Relaxed structures: Pn-3m SiC2N4(110) on F-43m AlP(110)

1 cell of SiC2N4(110) on 3 of AlP(110), with [001] along [1-1-2]; the film is strained by +0.8% and +0.8% in the plane and −0.7% along its normal. The learned potential PET-MAD placed the film on the substrate, for up to three pairs of terminations. DFT then relaxed up to 6 Å on each side of the interface, with the rest of the substrate held and the rest of the film rigid, and the same atoms of each slab alone.

The strained slab of Pn-3m SiC2N4(110) alone (16 C, 32 N and 8 Si atoms), relaxed in r2SCAN+rVV10:
56
Lattice="3.8633 5.4636 0 -7.7267 5.4636 0 0 0 30.24" pbc="T T F"
N -6.59 5.436 6.583
N -0.795 5.391 6.633
N -3.263 5.486 6.646
N 2.527 5.5 6.589
C 3.764 5.466 6.611
C -2.028 5.44 6.665
Si 0.873 5.217 7.269
Si -4.925 5.701 7.263
C 1.85 2.731 7.655
N 0.973 3.567 7.69
N -4.999 7.358 7.66
N -4.915 4.687 8.621
N 0.802 6.24 8.606
C -5.761 4.228 9.361
C 1.444 6.945 9.351
N -1.823 2.204 10.098
N -2.73 9.232 10.093
Si -1.316 3.002 11.486
N 0.381 2.974 11.489
C 1.582 2.978 11.483
N -1.97 4.552 11.478
C -2.275 5.716 11.485
N -2.598 6.874 11.494
N -4.944 8.447 11.48
Si -3.245 8.431 11.483
N -1.927 2.23 12.84
N -2.649 9.213 12.844
C -2.283 1.619 13.814
C -6.132 4.347 13.815
N -5.763 4.948 14.791
N 1.221 6.473 14.781
C 1.589 2.984 16.146
Si -5.179 5.733 16.147
C -2.282 5.71 16.143
N -1.081 5.715 16.141
Si 0.618 5.699 16.144
N -5.834 7.284 16.139
N 1.265 4.142 16.155
N -3.482 5.706 16.15
N -5.79 4.962 17.501
N 1.214 6.481 17.505
C -2.242 9.453 18.125
C -1.791 1.411 18.217
N -2.591 8.471 18.734
N -0.86 1.764 18.954
Si -0.765 3.181 19.809
N -2.105 4.1 19.89
C -2.407 5.282 20.163
N -4.87 8.117 20.218
Si -3.121 8.073 20.296
C 1.768 3.06 20.379
N -2.778 6.375 20.367
N 0.634 3.557 20.579
N -2.515 8.995 21.465
C -2.487 9.517 22.617
N -6.303 4.575 23.68
